Relaxed structures: amorphous Ge16As5S63Se16

A learned potential made each cell by melting and quenching, and DFT then relaxed it at 0 K.

A cell of the glass, with its volume free (As4Ge16S62Se16), relaxed in r2SCAN+rVV10:
98
Lattice="13.9374 0 0 0 13.9374 0 0 0 13.9374" pbc="T T T"
S 0.567 0.185 0.062
Se 1.333 10.734 0.188
S 3.588 2.136 0.641
S 8.045 9.521 0.587
S 11.54 11.13 0.604
Ge 1.353 2.118 0.832
S 8.447 13.271 0.802
S 5.636 4.979 0.87
S 10.662 6.613 0.898
S 11.266 1.008 1.104
S 7.597 1.162 1.248
Ge 9.514 2.386 1.434
Se 1.601 12.659 1.432
Ge 4.191 3.721 2.078
S 5.945 6.433 2.26
S 12.551 10.726 2.29
S 2.728 5.278 2.695
S 1.443 8.232 2.653
Se 4.126 10.712 2.855
S 0.667 2.167 2.971
S 13.091 5.475 3.009
Se 11.619 8.907 3.227
S 9.817 3.425 3.415
S 7.554 5.686 3.418
Ge 0.959 4.279 3.593
S 8.746 7.302 3.568
Ge 13.557 7.555 3.738
S 4.239 12.775 3.677
S 5.283 2.892 3.884
Ge 2.384 9.68 4.108
Se 6.289 13.079 4.394
S 10.902 2.038 4.451
S 0.687 10.87 4.983
Se 9.491 0.528 5.24
S 4.922 4.358 5.262
S 8.275 8.208 5.399
S 1.051 4.338 5.812
S 3.118 1.356 5.93
S 13.616 0.362 5.996
S 13.603 7.415 5.969
S 3.042 8.702 6.01
Ge 3.084 3.561 6.27
S 9.973 7.891 6.484
Ge 0.901 9.201 6.477
S 11.016 9.701 6.451
S 6.25 13.183 6.605
S 8.692 3.994 6.867
Se 12.507 12.65 7.036
Se 6.186 1.402 7.102
Ge 8.525 1.765 7.063
Ge 1.479 0.682 7.277
S 12.143 3.951 7.709
S 2.264 12.631 7.917
S 7.589 10.366 8.166
S 3.154 4.136 8.429
S 10.96 10.323 8.388
Ge 0.268 11.874 8.546
Ge 10.113 4.264 8.582
S 6.811 7.29 8.627
S 0.411 9.626 8.612
Se 9.242 11.741 8.633
Se 5.309 4.526 8.715
S 9.704 1.062 8.85
S 1.048 1.856 9.179
S 3.538 7.746 9.217
S 13.101 4.852 9.298
S 12.192 6.679 9.274
S 13.267 0.867 9.724
S 10.239 6.19 9.763
As 7.986 8.855 9.817
As 5.261 6.584 10.1
As 1.714 6.792 10.133
Se 6.321 13.233 10.228
Se 9.506 2.747 10.275
S 4.38 1.894 10.554
Se 13.7 12.839 10.673
S 3.18 10.898 10.897
S 6.231 1.335 11.14
S 6.394 9.796 11.109
S 2.716 5.12 11.315
Ge 4.387 12.683 11.489
S 3.16 0.618 11.651
S 1.208 8.162 11.95
S 10.674 9.119 12.04
S 7.792 6.844 12.507
Se 9.072 13.267 12.679
Se 11.074 0.806 12.893
S 0.163 6.739 12.947
Ge 6.595 8.684 13.03
S 12.287 9.763 13.096
Ge 3.47 10.423 13.084
S 0.325 3.59 13.448
As 1.867 5.269 13.415
S 10.752 5.028 13.532
Ge 9.41 8.002 13.569
S 4.915 12.036 13.587
Se 4.36 8.295 13.745
S 9.065 3.888 13.754

A cell of the glass, with its volume free (As6Ge16S64Se16), relaxed in r2SCAN+rVV10:
102
Lattice="14.1165 0 0 0 14.1165 0 0 0 14.1165" pbc="T T T"
Ge 8.164 11.399 0.18
S 1.397 3.327 0.276
S 2.949 14.06 0.261
Ge 1.649 5.555 0.382
Ge 7.412 7.802 0.723
S 11.264 7.283 0.811
S 3.799 5.955 0.87
S 4.672 0.65 1.024
Se 12.575 5.557 0.987
S 5.642 9.12 1.118
S 7.915 1.789 1.168
S 0.592 11.939 1.223
Ge 3.65 8.124 1.312
S 4.349 2.736 1.463
S 11.202 12.554 1.461
S 2.432 2.886 2.028
S 0.297 6.388 1.96
As 2.03 13.354 2.229
S 7.751 11.573 2.376
S 10.109 6.649 2.533
As 8.511 3.406 2.616
S 8.443 7.788 2.736
S 3.638 11.74 2.663
S 0.184 10.756 2.839
S 10.649 2.775 3.027
Ge 9.841 11.836 3.112
S 2.953 8.223 3.433
S 11.116 10.035 3.52
Ge 2.241 10.342 3.653
S 5.713 5.533 4.12
S 7.504 2.328 4.369
S 12.696 4.847 4.718
Se 9.729 13.491 4.817
S 3.839 2.893 4.925
Ge 10.759 3.81 5.011
Ge 7.211 4.34 5.272
As 10.486 8.732 5.261
S 5.742 10.872 5.272
S 13.533 13.237 5.322
S 3.045 14.029 5.269
S 9.186 5.387 5.369
As 4.32 4.93 5.847
S 1.99 10.573 5.87
S 12.688 8.409 5.965
Ge 1.463 12.731 6.125
S 6.255 9.098 6.177
As 2.546 1.814 6.439
Ge 13.036 6.237 6.437
S 4.461 8.173 6.525
S 12.712 11.715 6.486
Ge 10.52 12.209 6.622
S 10.57 2.31 6.69
S 1.147 6.064 6.704
S 9.55 10.2 6.73
Se 6.347 12.429 6.719
S 6.105 4.345 7.186
Se 12.642 1.994 7.337
S 4.158 1.624 8.041
S 11.937 5.68 8.288
S 3.633 8.83 8.288
S 7.604 1.325 8.371
Se 1.314 13.092 8.447
S 5.077 12.133 8.488
Se 10.334 13.351 8.724
Ge 3.567 13.771 8.843
Ge 12.745 3.707 8.966
As 1.342 5.895 8.989
S 3.536 5.276 9.091
S 6.734 7.086 9.177
S 8.192 13.681 9.188
S 10.805 8.527 9.257
Se 0.914 3.569 9.502
Ge 4.522 7.227 9.578
S 8.183 2.791 9.734
S 11.831 10.233 9.789
S 7.095 10.196 10.274
S 6.536 3.61 10.576
S 1.327 9.207 10.577
S 7.472 8.22 10.73
S 11.47 3.677 10.852
Se 13.064 13.726 10.966
S 10.528 7.636 11.056
S 3.539 13.848 11.106
Ge 13.289 9.312 11.255
Se 3.583 1.868 11.617
S 12.485 7.232 11.614
S 4.437 7.746 11.749
Se 5.643 10.782 11.874
S 12.695 2.804 12.236
Ge 2.285 8.053 12.224
Se 0.369 12.34 12.185
Se 5.78 2.337 12.253
S 1.169 6.13 12.391
S 12.022 0.898 12.465
S 13.177 10.727 12.98
S 6.643 12.397 12.955
S 8.766 2.592 13.528
Se 8.828 9.254 13.56
Se 6.991 5.781 13.651
Se 9.181 4.681 13.776
Se 9.895 12.931 13.835
S 2.241 9.255 14.103

A cell of the glass, with its volume free (As4Ge16S62Se16), relaxed in r2SCAN+rVV10:
98
Lattice="14.2405 0 0 0 14.2405 0 0 0 14.2405" pbc="T T T"
S 2.492 14.041 0.144
S 1.998 4.596 0.212
Ge 11.474 2.298 0.34
S 10.779 10.038 0.324
S 7.411 13.801 0.445
S 12.454 0.356 0.872
S 9.355 2.494 1.024
Ge 8.792 10.777 1.008
S 5.661 13.406 1.382
Se 12.377 4.202 1.468
As 5.987 9.066 1.55
S 1.779 1.03 1.691
S 13.132 7.863 1.73
Se 9.027 13.02 1.745
S 9.161 6.177 1.76
S 3.197 4.496 1.929
S 1.526 10.163 1.931
Ge 10.142 4.223 2.227
S 5.536 6.942 2.172
Se 1.006 8.058 2.332
S 5.124 0.864 2.405
S 7.997 9.434 2.615
S 11.752 0.071 2.769
S 6.677 3.877 3.079
Ge 7.345 6.014 3.068
S 11.972 8.828 3.115
S 2.157 14.202 3.346
Se 1.995 3.641 3.478
S 0.434 13.197 3.928
Se 13.295 0.667 4.195
S 10.113 3.817 4.443
S 11.185 7.467 4.394
Ge 5.808 0.492 4.509
S 0.832 5.331 4.57
S 8.012 0.867 4.668
Ge 8.034 3.084 4.666
S 7.766 7.024 5.016
S 13.475 4.306 5.156
S 10.573 11.981 5.198
S 5.575 12.658 5.241
S 4.507 1.807 5.852
S 12.328 11.324 6.031
Se 12.365 7.41 6.271
S 3.085 0.48 6.534
S 7.212 3.543 6.67
Ge 7.355 5.753 6.797
As 9.027 11.856 6.853
S 1.033 10.07 7.118
Se 0.012 3.486 7.187
Ge 11.627 9.483 7.17
Ge 4.697 13.316 7.217
S 13.151 0.137 7.303
S 9.411 9.701 7.409
S 12.648 2.1 7.747
S 5.515 6.2 8.042
S 9.113 6.304 8.018
S 4.284 11.331 8.151
S 6.132 0.362 8.379
S 10.206 13.041 8.413
Ge 2.112 11.282 8.673
S 0.956 6.726 8.843
Ge 0.422 8.9 8.945
S 13.548 13.462 9.085
Se 6.249 7.923 9.208
Se 1.504 13.48 9.324
S 11.85 5.215 9.441
Se 12.425 9.412 9.405
Se 7.101 11.248 9.721
Se 3.516 2.665 9.838
Se 1.175 2.63 10.046
As 7.982 6.414 10.003
Ge 9.097 12.435 10.243
Ge 13.795 5.83 10.339
Ge 6.309 13.417 10.263
S 1.845 9.869 10.385
S 9.477 7.882 10.887
Ge 11.015 6.29 11.222
S 8.166 14.215 11.26
S 0.591 4.196 11.478
S 10.146 10.952 11.504
S 4.435 13.377 11.456
S 9.93 3.071 11.733
Ge 3.806 1.304 11.785
S 3.841 6.191 11.929
S 6.192 3.845 12.012
S 12.977 7.036 12.053
S 11.72 2.254 12.333
S 13.233 10.919 12.368
S 9.817 4.914 12.566
Se 1.619 0.902 12.667
S 5.676 5.672 12.73
As 11.318 11.811 13.231
Se 5.401 2.231 13.313
S 0.502 11.826 13.45
Se 2.503 6.587 13.646
S 6.838 8.759 13.711
S 7.164 10.793 13.661
S 1.808 10.424 14.143

A cell of the glass, with its volume free (As6Ge16S64Se16), relaxed in r2SCAN+rVV10:
102
Lattice="14.1621 0 0 0 14.1621 0 0 0 14.1621" pbc="T T T"
S 1.598 4.261 0.107
S 11.093 1.316 0.41
Se 0.393 11.367 0.404
S 5.153 2.557 0.473
S 8.9 7.122 0.742
Se 2.209 12.88 0.737
Ge 10.108 8.981 1.054
S 8.959 10.852 1.354
S 8.578 3.788 1.466
Ge 6.944 9.919 1.606
Se 7.769 0.041 1.691
S 1.374 0.434 1.83
Ge 9.414 1.739 1.819
S 5.585 11.67 1.837
S 5.801 5.761 1.932
Ge 6.406 3.624 2.011
S 1.704 4.964 2.014
Ge 7.673 6.826 2.628
As 2.997 9.582 2.675
S 11.503 8.582 2.793
Se 0.425 3.61 3.216
S 6.987 8.74 3.513
S 12.841 4.917 3.574
Se 4.468 11.223 3.692
S 5.785 2.411 3.772
S 11.684 10.373 3.757
Se 2.206 0.401 3.87
S 10.223 2.086 3.858
S 1.199 10.178 3.912
Se 3.437 7.669 4.077
Se 8.76 5.528 4.322
As 11.381 0.222 4.375
S 8.717 12.057 4.448
S 13.537 6.208 4.991
Se 10.043 10.419 5.238
As 0.359 13.582 5.151
S 13.162 1.242 5.338
S 3.368 4.364 5.356
S 2.223 10.625 5.607
As 6.507 3.245 5.746
S 8.573 13.406 5.982
S 5.136 5.043 6.071
S 8.463 6.879 6.087
As 3.486 8.759 6.201
S 10.473 14.027 6.428
As 3 2.432 6.505
S 10.344 7.442 6.64
S 13.737 5.057 6.689
S 5.142 1.783 6.849
S 13.422 9.454 6.852
S 1.524 13.792 7.089
S 11.832 4.529 7.215
S 2.046 7.284 7.208
S 12.863 11.301 7.555
S 11.024 6.181 8.118
Se 8.201 10.486 8.076
Ge 0.782 8.706 8.339
Ge 0.554 12.235 8.408
S 7.941 4.508 8.511
Se 2.333 3.399 8.66
S 5.577 7.024 8.725
S 9.925 11.426 9.093
Se 2.016 10.541 9.192
S 8.108 2.611 9.272
S 10.079 2.036 9.361
Se 7.24 13.732 9.411
S 3.634 13.861 9.759
S 14.014 7.362 9.86
S 5.371 8.715 9.881
Ge 7.101 5.993 10.018
Ge 7.511 9.326 10.039
Ge 3.161 1.862 10.219
S 14.033 13.433 10.203
S 8.741 7.494 10.385
S 12.389 8.548 10.359
Ge 8.679 12.391 10.689
Ge 5.523 0.207 10.868
S 5.231 2.41 10.893
S 0.091 4.439 11.128
S 10.952 2.53 11.159
S 13.242 11.944 11.368
S 0.072 2.422 11.505
S 3.185 6.855 11.575
S 7.647 10.729 11.752
S 4.311 5.225 12.042
S 1.955 1.918 12.115
S 6.308 5.687 12.119
Se 10.9 5.78 12.304
S 10.004 13.116 12.331
S 0.545 10.942 12.413
Ge 12.107 7.836 12.473
Ge 9.951 1.149 12.638
S 7.958 2.112 12.597
S 5.581 13.502 12.947
Se 4.561 9.773 13.181
Ge 13.968 5.173 13.252
S 11.079 9.614 13.304
Se 2.931 8.14 13.382
S 14.009 7.401 13.518
S 11.888 4.644 13.92
Ge 6.635 1.007 14.013
S 6.346 8.706 13.956

A cell of the glass, with its volume free (As4Ge16S62Se16), relaxed in r2SCAN+rVV10:
98
Lattice="14.0369 0 0 0 14.0369 0 0 0 14.0369" pbc="T T T"
Se 1.109 2.296 0.137
Ge 1.667 4.594 0.191
Ge 2.721 10.426 0.232
S 12.501 12.985 0.473
Se 8.01 1.463 0.571
As 10.046 7.965 0.628
S 1.805 8.411 0.58
S 4.628 13.82 0.592
S 6.221 2.789 0.739
S 4.929 10.151 0.684
Ge 6.851 13.433 0.795
Se 9.759 4.364 1.176
S 8.056 8.756 1.424
Se 11.703 3.094 1.634
S 6.939 7.006 1.613
S 1.892 11.876 1.703
S 12.838 9.413 1.958
S 10.189 6.263 2.185
S 1.579 5.373 2.275
As 13.363 5.942 2.326
Ge 4.21 0.841 2.518
S 12.599 12.859 2.505
S 5.471 2.745 2.622
S 4.816 10.004 2.735
Ge 0.041 11.141 2.731
S 7.547 12.451 2.723
S 2.036 1.37 2.967
S 4.35 8.068 3.191
S 13.094 7.988 3.41
S 9.754 0.643 3.546
S 6.169 7.121 3.48
S 7.827 0.039 3.944
Ge 11.613 3.412 4.006
S 4.841 13.638 4.287
S 13.03 5.093 4.42
Se 9.381 3.833 4.771
S 2.067 9.64 4.909
S 0.549 11.028 4.927
S 12.605 1.724 5.114
Se 2.03 0.884 5.157
S 4.189 1.172 5.442
Ge 10.858 0.363 5.475
S 3.018 4.626 5.624
S 1.256 7.901 5.694
S 11.704 12.351 5.653
S 6.474 4.874 6.052
S 10.024 5.058 6.557
S 1.621 3.764 6.833
Ge 4.567 5.379 7.104
S 11.688 8.136 7.129
S 9.559 0.894 7.222
S 3.153 12.29 7.217
S 4.528 7.598 7.338
Se 0.193 5.339 7.431
Ge 8.036 5.291 7.579
S 9.117 10.752 7.569
Ge 2.325 7.917 7.682
S 12.716 9.799 7.729
Ge 11.226 11.508 7.673
S 3.91 10.769 8.333
Se 5.257 0.746 8.365
Se 7.808 7.474 8.452
S 12.657 2.188 8.617
Se 3.01 14.024 8.57
S 11.621 6.914 8.77
Ge 10.936 0.797 8.981
S 4.142 4.243 8.965
S 1.317 6.402 9.001
S 2.239 9.754 8.959
S 7.913 3.778 9.217
S 8.55 10.667 9.542
Se 11.816 12.715 9.6
Ge 9.721 7.443 9.857
Ge 5.963 4.177 10.229
Se 6.223 0.603 10.449
Ge 13.619 2.173 10.624
S 1.56 3.178 10.6
S 9.917 9.577 10.592
S 9.649 1.523 10.686
S 14.014 8.93 11.348
S 0.325 0.23 11.433
S 3.194 7.391 11.379
S 5.518 2.405 11.545
S 6.263 5.933 11.607
Se 10.01 5.908 11.686
As 2.119 1.522 12.059
S 12.193 3.107 12.095
Se 2.385 11.321 12.091
S 11.029 1.413 12.198
S 0.233 10.742 12.263
Ge 1.339 7.627 12.592
Se 9.363 12.636 12.598
S 0.212 5.728 12.933
As 4.57 6.542 12.976
S 8.745 7.007 13.101
S 7.411 11.889 13.287
S 3.739 4.461 13.408
Se 11.126 11.453 13.647

A cell of the glass, with its volume free (As6Ge16S64Se16), relaxed in r2SCAN+rVV10:
102
Lattice="14.2465 0 0 0 14.2465 0 0 0 14.2465" pbc="T T T"
S 9.443 13.295 0.034
S 12.535 1.796 0.195
S 5.834 8.056 0.182
S 7.019 4.72 0.793
As 10.877 3.139 0.996
S 0.193 10.274 1.219
Ge 3.35 3.963 1.31
S 5.966 12.895 1.298
Ge 4.227 11.488 1.491
S 1.168 3.811 1.738
Ge 5.845 6.397 1.674
S 9.989 8.027 1.884
S 13.095 8.952 1.916
S 8.02 1.331 1.959
S 4.559 2.169 1.951
Ge 6.592 3.094 2.264
S 3.824 5.836 2.395
S 9.836 1.859 2.666
S 9.008 9.6 2.717
S 5.197 9.865 2.734
S 1.721 10.075 2.65
S 2.412 11.973 2.773
As 13.622 0.178 3.247
As 10.659 11.062 3.41
S 1.61 0.6 3.453
S 9.741 5.09 3.466
S 10.725 6.888 3.453
S 6.781 7.314 3.479
Ge 1.099 2.757 3.697
S 12.377 9.616 3.728
Se 13.002 2.443 3.975
S 6.631 3.691 4.417
Ge 7.797 5.596 4.456
S 4.995 10.613 4.654
S 8.672 14.18 5.011
Se 6.557 13.677 5.134
S 2.382 3.628 5.287
S 6.736 11.384 5.282
Se 12.867 13.33 5.316
As 3.808 1.8 5.385
Se 0.125 11.568 5.742
Se 10.249 10.988 5.841
S 9.887 8.894 6.299
As 7.631 8.484 6.367
S 13.879 4.99 6.465
S 8.032 6.242 6.578
Se 12.134 6.34 6.619
S 2.728 0.363 6.767
S 9.521 0.192 6.873
Se 9.927 2.355 7.005
S 5.216 2.496 7.072
Se 13.192 8.394 7.058
S 13.515 1.663 7.299
S 0.883 12.109 7.727
S 3.986 8.665 7.818
S 3.655 5.513 7.905
Ge 4.423 0.731 8.159
Se 13.968 3.696 8.235
S 2.586 7.197 8.212
S 5.614 13.076 8.37
Se 8.32 3.261 8.486
Se 7.593 8.891 8.745
Se 12.787 0.62 9.03
Se 13.609 11.53 9.233
Ge 5.504 8.001 9.349
Ge 13.159 8.27 9.42
Se 5.142 5.629 9.583
S 0.62 0.512 10.011
S 11.028 8.649 10.023
S 13.859 6.28 10.121
S 10.018 5.602 10.246
S 4.092 1.101 10.33
S 0.282 9.795 10.27
S 9.369 3.613 10.363
Ge 4.731 13.189 10.398
S 2.932 11.894 10.572
S 9.044 0.196 10.899
S 10.618 13.131 10.978
Ge 12.055 5.537 11.245
S 5.237 8.912 11.379
S 12.712 3.401 11.563
S 6.129 12.413 11.94
Se 0.307 0.426 12.128
S 8.34 10.324 12.069
Ge 11.036 8.587 12.259
S 2.115 5.097 12.56
As 4.937 7.028 12.572
Ge 9.982 11.778 12.66
Ge 2.562 12.308 12.738
S 8.91 8.547 12.91
S 0.347 12.546 12.864
Ge 8.763 0.809 13.062
S 12.029 6.788 13.142
Se 2.573 7.221 13.087
S 6.594 1.444 13.166
S 11.771 10.538 13.161
S 3.627 3.962 13.322
S 3.35 0.023 13.491
S 9.483 2.919 13.527
S 13.492 3.328 13.488
Ge 5.519 13.793 13.564
S 3.451 10.571 13.849
